Relaxed surfaces of Cs2MgSnSe4 (I-42m)

Miller indices refer to the conventional cell with roughly a = 8.6 Å, c = 7.2 Å. A slab's termination, or an adsorbate's site, needn't be the most stable one. Unless it was free, the lattice is the bulk crystal's, which may come from another functional.

A (110) slab (6 Cs, 3 Mg, 12 Se and 3 Sn atoms), relaxed in r2SCAN+rVV10:
24
Lattice="7.0193 0 0 -3.5096 6.0764 0 0 0 34.6092" pbc="T T F"
Cs 3.438 2.998 8.425
Se 5.34 0.024 9.296
Sn 0 0.037 11.226
Se 1.724 1.903 11.25
Se -1.84 4.175 11.195
Mg 0.014 6.026 11.228
Se 5.327 0.006 13.138
Cs 0.005 3.041 14.265
Cs 3.517 3.045 14.261
Se 1.824 0.004 15.391
Mg 0.008 0.002 17.305
Sn 3.516 0.005 17.305
Se 5.211 1.916 17.305
Se 1.699 4.167 17.305
Se 1.824 0.004 19.218
Cs 0.005 3.041 20.344
Cs 3.517 3.045 20.349
Se 5.327 0.006 21.472
Sn 0 0.037 23.383
Se 1.724 1.903 23.359
Se -1.84 4.175 23.414
Mg 0.014 6.026 23.381
Se 5.34 0.024 25.313
Cs 3.438 2.998 26.184

A (101) slab (12 Cs, 6 Mg, 24 Se and 6 Sn atoms), relaxed in r2SCAN+rVV10 with the first 24 atoms held:
48
Lattice="8.5934 0 0 0 11.0958 0 0 0 32.6887" pbc="T T F"
Se 5.65 3.305 13.075
Se 1.353 8.853 13.075
Cs 0 1.107 13.626
Mg 4.297 1.107 13.626
Mg 0 6.655 13.626
Cs 4.297 6.655 13.626
Se 1.353 4.458 14.177
Se 5.65 10.006 14.177
Se 2.944 1.006 15.889
Se 7.24 6.554 15.889
Sn 0 4.435 16.344
Cs 4.297 4.435 16.344
Cs 0 9.983 16.344
Sn 4.297 9.983 16.344
Se 7.24 2.316 16.799
Se 2.944 7.864 16.799
Se 1.353 4.412 18.511
Se 5.65 9.96 18.511
Mg 0 2.215 19.062
Cs 4.297 2.215 19.062
Cs 0 7.763 19.062
Mg 4.297 7.763 19.062
Se 1.353 0.018 19.614
Se 5.65 5.565 19.614
Cs 2.223 0.521 8.065
Se 4.658 3.827 8.686
Se 2.041 8.103 8.725
Mg 3.154 5.872 9.098
Se 7.905 10.743 9.938
Cs 7.984 3.329 10.322
Sn 0.372 8.614 10.733
Cs 4.835 9.267 10.807
Sn 3.962 3.35 11.137
Se 2.236 5.182 11.26
Se 7.334 6.717 11.281
Se 2.882 1.092 11.439
Se 7.179 2.23 21.249
Se 3.037 7.701 21.408
Se 6.532 9.236 21.429
Sn 8.258 11.068 21.551
Cs 0.538 5.151 21.882
Sn 4.669 5.804 21.956
Cs 3.687 11.089 22.367
Se 3.608 3.675 22.751
Mg 7.45 8.546 23.591
Se 6.338 6.315 23.963
Se 0.361 10.591 24.003
Cs 6.52 2.801 24.624

A (100) slab (6 Cs, 3 Mg, 12 Se and 3 Sn atoms), relaxed in r2SCAN+rVV10:
24
Lattice="7.0193 0 0 0 8.5934 0 0 0 27.6796" pbc="T T F"
Se 1.817 1.374 8.251
Se 5.202 7.219 8.251
Mg 0 0 9.542
Sn 3.51 0 9.543
Cs 0 4.297 9.559
Cs 3.51 4.297 9.586
Se 5.205 1.387 10.896
Se 1.815 7.206 10.896
Se 1.692 2.952 12.479
Se 5.327 5.642 12.479
Cs 0 0 13.84
Cs 3.51 0 13.84
Sn 0 4.297 13.84
Mg 3.51 4.297 13.84
Se 5.327 2.952 15.2
Se 1.692 5.642 15.2
Se 1.815 1.387 16.783
Se 5.205 7.206 16.783
Mg 0 0 18.138
Sn 3.51 0 18.137
Cs 0 4.297 18.12
Cs 3.51 4.297 18.094
Se 5.202 1.374 19.428
Se 1.817 7.219 19.428

A (112) slab (16 Cs, 8 Mg, 32 Se and 8 Sn atoms), relaxed in r2SCAN+rVV10 with the first 26 atoms held:
64
Lattice="12.1528 0 0 0 14.0343 0 0 0 28.5365" pbc="T T F"
Se 1.914 0.904 12.079
Se 10.239 0.904 12.079
Cs 3.038 4.382 12.133
Cs 9.115 4.382 12.133
Se 1.914 7.922 12.079
Se 10.239 7.922 12.079
Cs 3.038 11.399 12.133
Cs 9.115 11.399 12.133
Se 6.076 2.499 13.143
Se 6.076 9.517 13.143
Mg 0 7.013 13.652
Sn 6.076 7.013 13.652
Mg 0 14.03 13.652
Sn 6.076 14.03 13.652
Se 0 4.447 14.268
Se 0 11.464 14.268
Se 4.163 6.166 15.118
Se 7.99 6.166 15.118
Se 4.163 13.183 15.118
Se 7.99 13.183 15.118
Cs 3.038 2.627 15.172
Cs 9.115 2.627 15.172
Cs 3.038 9.644 15.172
Cs 9.115 9.644 15.172
Se 0 0.744 16.182
Se 0 7.761 16.182
Se 0 6.947 8.629
Cs 3.438 6.353 8.673
Cs 8.715 6.353 8.673
Se 4.852 2.718 8.818
Se 7.301 2.718 8.818
Cs 3.26 13.289 8.78
Cs 8.892 13.289 8.78
Se 4.854 9.856 8.867
Se 7.299 9.856 8.867
Se 0 4.378 9.665
Se 0 11.053 9.928
Sn 0 8.633 10.555
Mg 6.076 1.652 10.77
Sn 0 2.041 10.819
Mg 6.076 8.693 10.774
Se 6.076 6.145 11.244
Se 6.076 13.152 11.246
Sn 0 5.235 16.634
Mg 6.076 5.23 16.63
Sn 0 12.27 16.646
Mg 6.076 12.377 16.663
Se 6.076 2.669 17.127
Se 6.076 9.872 17.279
Se 1.897 11.305 18.057
Se 10.256 11.305 18.057
Se 1.916 4.595 18.195
Se 10.237 4.595 18.195
Cs 2.933 0.7 18.536
Cs 9.22 0.7 18.536
Mg 0 9.564 18.507
Cs 3.32 7.857 18.718
Cs 8.833 7.857 18.718
Se 6.076 5.904 19.139
Se 6.076 13.278 19.088
Sn 6.076 3.419 19.574
Mg 0 5.683 19.567
Sn 6.076 10.815 19.669
Se 0 7.962 20.417

A (301) slab (8 Cs, 4 Mg, 16 Se and 4 Sn atoms), relaxed in r2SCAN+rVV10 with the first 14 atoms held:
32
Lattice="8.5934 0 0 -4.2967 11.3719 0 0 0 26.842" pbc="T T F"
Cs 0 8.12 11.408
Mg 4.297 8.12 11.408
Se -2.944 10.313 11.975
Se 2.944 2.792 12.121
Cs 0 4.87 12.735
Sn 4.297 4.87 12.735
Se 2.944 6.949 13.348
Se 1.353 10.799 13.494
Cs 0 1.621 14.061
Mg 4.297 1.621 14.061
Se 5.65 3.814 14.627
Se -1.353 7.665 14.773
Sn 0 9.743 15.387
Cs 4.297 9.743 15.387
Cs 3.823 6.057 7.832
Se 1.25 0.941 8.171
Mg 0.426 3.102 9.28
Se 0.857 5.462 9.286
Se 2.892 9.209 9.499
Cs 4.308 0.336 9.859
Sn 4.248 11.28 10.072
Se 7.249 1.974 10.825
Se 5.683 5.913 10.908
Se 2.887 0.429 15.954
Se 0.958 4.438 16.169
Cs 3.865 6.145 16.724
Mg -0.176 6.713 16.841
Sn -1.243 3.68 17.082
Se 7.045 1.294 17.418
Se 1.254 8.807 17.428
Se -1.821 5.588 18.574
Cs 4.199 0.352 19.119

A (213) slab (24 Cs, 12 Mg, 48 Se and 12 Sn atoms), relaxed in r2SCAN+rVV10 with the first 38 atoms held:
96
Lattice="14.0343 0 0 -1.7553 18.4809 0 0 0 28.371" pbc="T T F"
Se 2.762 10.572 12.077
Se 9.779 10.572 12.077
Se 0.815 4.393 12.187
Se 7.832 4.393 12.187
Se 6.113 0.147 12.341
Se 13.13 0.147 12.341
Cs 2.635 1.248 12.578
Cs 9.652 1.248 12.578
Sn 5.266 10.488 12.578
Sn 12.283 10.488 12.578
Cs 2.635 7.241 13.578
Cs 9.652 7.241 13.578
Mg 5.266 16.482 13.578
Mg 12.283 16.482 13.578
Se 6.113 8.359 13.71
Se 13.13 8.359 13.71
Se 4.518 4.078 14.075
Se 11.535 4.078 14.075
Se 0.815 16.38 14.186
Se 7.832 16.38 14.186
Se -0.904 12.135 14.339
Se 6.113 12.135 14.339
Sn 0.004 3.995 14.577
Sn 7.021 3.995 14.577
Cs 2.635 13.235 14.577
Cs 9.652 13.235 14.577
Cs 4.39 0.748 15.576
Cs 11.408 0.748 15.576
Mg 0.004 9.988 15.576
Mg 7.021 9.988 15.576
Se 0.851 1.866 15.708
Se 7.868 1.866 15.708
Se 4.518 16.066 16.074
Se 11.535 16.066 16.074
Se 2.57 9.887 16.184
Se 9.587 9.887 16.184
Se 0.851 5.641 16.338
Se 7.868 5.641 16.338
Cs 6.147 13.558 7.432
Cs -0.803 13.859 7.72
Se 2.583 12.864 8.18
Se 9.681 13.009 8.198
Se 5.449 16.867 8.747
Cs 0.721 1.358 9.223
Cs 7.628 1.755 9.215
Sn 9.961 4.863 9.383
Sn 2.74 4.831 9.561
Se 7.862 17.167 9.609
Se 4.27 2.834 9.898
Se 11.408 2.828 9.866
Mg 3.668 11.686 9.931
Mg 10.686 11.739 9.941
Se 1.308 17.145 9.903
Cs 0.752 8.048 10.117
Cs 7.721 7.93 10.195
Se 6.125 10.963 10.246
Se -0.886 11.041 10.27
Se 4.295 6.622 10.52
Se 11.384 6.64 10.521
Sn 3.67 16.842 10.616
Sn 10.347 16.902 10.665
Cs 7.754 13.923 11.192
Cs 0.84 13.938 11.327
Mg 5.288 4.496 11.607
Mg 12.332 4.495 11.604
Se 11.328 14.822 11.821
Se 4.332 14.747 11.932
Sn 0.015 16.014 16.531
Sn 7.047 16.016 16.511
Cs 4.459 6.591 16.67
Cs 11.495 6.587 16.681
Mg 8.893 3.508 17.346
Mg 1.846 3.513 17.357
Se 1.029 13.938 17.653
Se 7.707 13.895 17.799
Cs 11.676 12.803 17.86
Se 6.212 9.334 18.068
Se -0.847 9.423 18.052
Cs 4.467 12.451 18.087
Sn 1.555 8.901 18.214
Sn 8.627 8.896 18.231
Se 0.989 17.681 18.213
Mg 2.776 15.789 18.322
Se 7.682 17.693 18.33
Se 11.22 3.313 18.414
Se 4.132 3.427 18.483
Cs 13.5 0.334 18.928
Cs 6.327 0.665 19.366
Mg 6.618 15.607 19.409
Se 9.249 3.234 19.847
Se 2.632 7.525 19.847
Se 2.131 3.167 19.853
Se 9.71 7.527 19.867
Cs 6.494 5.825 20.042
Cs 13.471 5.749 20.069
Se 4.34 15.504 20.262

A (314) slab (14 Cs, 7 Mg, 28 Se and 7 Sn atoms), relaxed in r2SCAN+rVV10 with the first 22 atoms held:
56
Lattice="7.0171 0 0 -3.5107 25.0542 0 0 0 26.6765" pbc="T T F"
Sn 1.755 11.052 11.632
Mg 0 23.58 11.632
Se 0.847 19.185 12.044
Se 2.566 23.43 12.23
Cs -0.876 7.736 12.369
Cs -2.631 20.263 12.369
Se 1.007 4.544 12.613
Se 2.602 8.84 12.59
Sn 3.511 4.42 13.106
Mg 1.755 16.947 13.106
Se 2.602 12.553 13.518
Se 4.321 16.798 13.704
Cs 0.88 1.104 13.843
Cs -0.876 13.631 13.843
Se 4.357 2.208 14.064
Se -0.748 22.966 14.087
Mg 3.511 10.315 14.58
Sn 1.755 22.842 14.58
Se 4.357 5.921 14.992
Se -0.941 10.166 15.178
Cs 0.88 6.999 15.317
Cs -0.876 19.526 15.317
Cs 4.306 7.857 8.309
Se 2.503 24.156 8.36
Se 0.774 7.22 8.929
Cs 2.181 20.545 8.932
Mg 0.782 9.655 9.221
Se 2.831 11.092 9.27
Se 4.5 17.744 9.703
Sn -2.556 23.924 9.735
Se -1.059 21.956 9.813
Cs 4.076 14.242 10.38
Cs 5.819 2.05 10.482
Se 2.363 0.702 10.668
Se 4.307 5.23 10.808
Mg 1.98 6.279 10.932
Se -0.689 10.936 10.891
Se 0.673 15.365 11.298
Sn -0.838 17.353 11.425
Se 2.586 20.605 15.437
Se 1.101 16.331 15.549
Mg 5.727 3.788 15.568
Sn 3.575 16.091 16.245
Se 2.649 24.392 16.363
Se 4.117 13.687 16.662
Se 0.735 3.555 16.82
Se 2.619 9.613 16.968
Mg 3.88 22.187 17.011
Sn 5.009 9.04 17.124
Cs 2.77 0.201 17.344
Cs 0.724 13.092 17.38
Se 4.336 17.772 17.852
Se -1.092 21.847 18.187
Cs 2.691 5.768 18.548
Se -0.956 7.473 18.589
Cs 0.958 19.02 18.605

A (201) slab (12 Cs, 6 Mg, 24 Se and 6 Sn atoms), relaxed in r2SCAN+rVV10 with the first 16 atoms held:
48
Lattice="8.5934 0 0 0 16.4598 0 0 0 26.0821" pbc="T T F"
Se 5.65 1.48 11.919
Se 7.24 9.816 11.855
Cs 0 3.736 12.125
Mg 4.297 3.736 12.125
Sn 0 11.966 12.125
Cs 4.297 11.966 12.125
Se 5.65 5.992 12.33
Se 7.24 14.116 12.395
Se 2.944 15.052 13.687
Se 1.353 6.717 13.752
Cs 0 0.743 13.957
Sn 4.297 0.743 13.957
Mg 0 8.973 13.957
Cs 4.297 8.973 13.957
Se 2.944 2.893 14.227
Se 1.353 11.229 14.163
Cs 4.436 4.017 7.122
Cs 8.22 11.786 7.301
Se 5.474 7.289 8.219
Se 7.348 15.508 8.153
Se 7.656 3.478 8.398
Se 5.055 11.952 8.405
Sn 8.182 1.206 8.992
Mg 4.668 9.653 8.957
Cs 4.314 15.066 9.981
Se 2.833 4.556 10.104
Cs 8.534 6.974 10.09
Se 1.446 12.607 10.142
Sn 4.211 6.671 10.363
Mg 0.079 14.762 10.368
Se 1.357 0.616 10.612
Se 2.915 8.826 10.658
Se 7.212 3.883 15.424
Se 5.654 12.093 15.471
Sn 8.508 6.038 15.719
Mg 4.376 14.407 15.714
Se 5.743 0.102 15.94
Cs 4.238 5.735 15.992
Se 7.13 8.153 15.978
Cs 0.017 14.103 16.101
Mg 0.372 3.056 17.125
Sn 3.885 11.503 17.09
Se 0.758 0.758 17.677
Se 3.36 9.231 17.684
Se 1.177 5.42 17.863
Se 3.051 13.661 17.929
Cs 3.924 0.923 18.781
Cs 0.14 8.692 18.96

A (312) slab (10 Cs, 5 Mg, 20 Se and 5 Sn atoms), relaxed in r2SCAN+rVV10 with the first 14 atoms held:
40
Lattice="7.0171 0 0 0.0042 17.1893 0 0 0 27.1233" pbc="T T F"
Se 0.847 6.686 11.73
Se 4.513 3.936 11.773
Cs 4.386 7.519 12.487
Cs 0.88 16.113 12.487
Se 0.81 2.582 13.126
Se 4.357 16.87 13.321
Mg 5.262 2.147 13.562
Sn 1.755 10.741 13.562
Se 6.269 10.382 13.921
Se 2.602 13.131 13.879
Cs 2.631 5.369 14.636
Cs 6.142 13.964 14.636
Se 2.566 9.028 15.275
Se 6.108 6.127 15.469
Cs 4.692 3.925 7.846
Se 4.124 7.14 8.768
Se 0.93 3.922 9.066
Se 6.074 0.053 9.402
Mg 2.135 6.138 9.613
Se 2.64 14.574 9.698
Cs 6.269 9.706 9.759
Sn 5.019 15.145 9.958
Cs 2.697 1.162 10.233
Se 6.018 13.184 11.082
Se 2.566 10.31 11.199
Sn 7.006 4.297 11.43
Mg 3.399 12.727 11.446
Sn 3.516 0.043 15.711
Mg 0.051 8.683 15.671
Se 4.28 2.454 15.983
Se 1.006 16.861 15.974
Cs 4.368 11.914 16.942
Cs 0.661 2.959 17.15
Mg 1.872 14.805 17.29
Sn 4.765 7.014 17.355
Se 4.347 15.562 17.399
Se 0.896 12.632 17.743
Se 5.969 9.023 18.105
Se 2.721 6.172 18.288
Cs 2.161 9.768 19.246

A (211) slab (8 Cs, 4 Mg, 16 Se and 4 Sn atoms), relaxed in r2SCAN+rVV10 with the first 16 atoms held:
32
Lattice="7.0171 0 0 -1.7511 10.9567 0 0 0 28.1782" pbc="T T F"
Sn 0 3.37 11.561
Cs -0.876 8.848 11.561
Se 4.513 2.946 11.843
Se 0.847 5.651 12.34
Se 2.602 9.427 12.526
Se 0.81 1.354 12.905
Mg 5.262 0.841 13.246
Cs 4.386 6.319 13.246
Cs 2.631 3.79 14.932
Sn 1.755 9.269 14.932
Se -0.748 8.845 15.214
Se 4.353 0.593 15.711
Se 6.108 4.369 15.897
Se 2.566 7.252 16.276
Cs 0.876 1.261 16.617
Mg 0 6.74 16.617
Cs 4.546 3.311 8.075
Se 0.818 7.993 8.573
Se 4.212 10.749 8.898
Se 0.829 3.524 9.104
Sn 3.118 8.609 9.229
Se 4.196 6.414 9.668
Cs 2.525 0.595 9.883
Mg 1.599 5.843 9.897
Sn 5.241 4.259 18.304
Se 2.731 3.845 18.483
Cs 4.446 9.678 18.574
Se -1.049 6.565 19.026
Se 0.949 10.29 19.268
Mg 3.627 1.565 19.363
Se 6.094 2.284 19.606
Cs 2.19 6.996 20.225
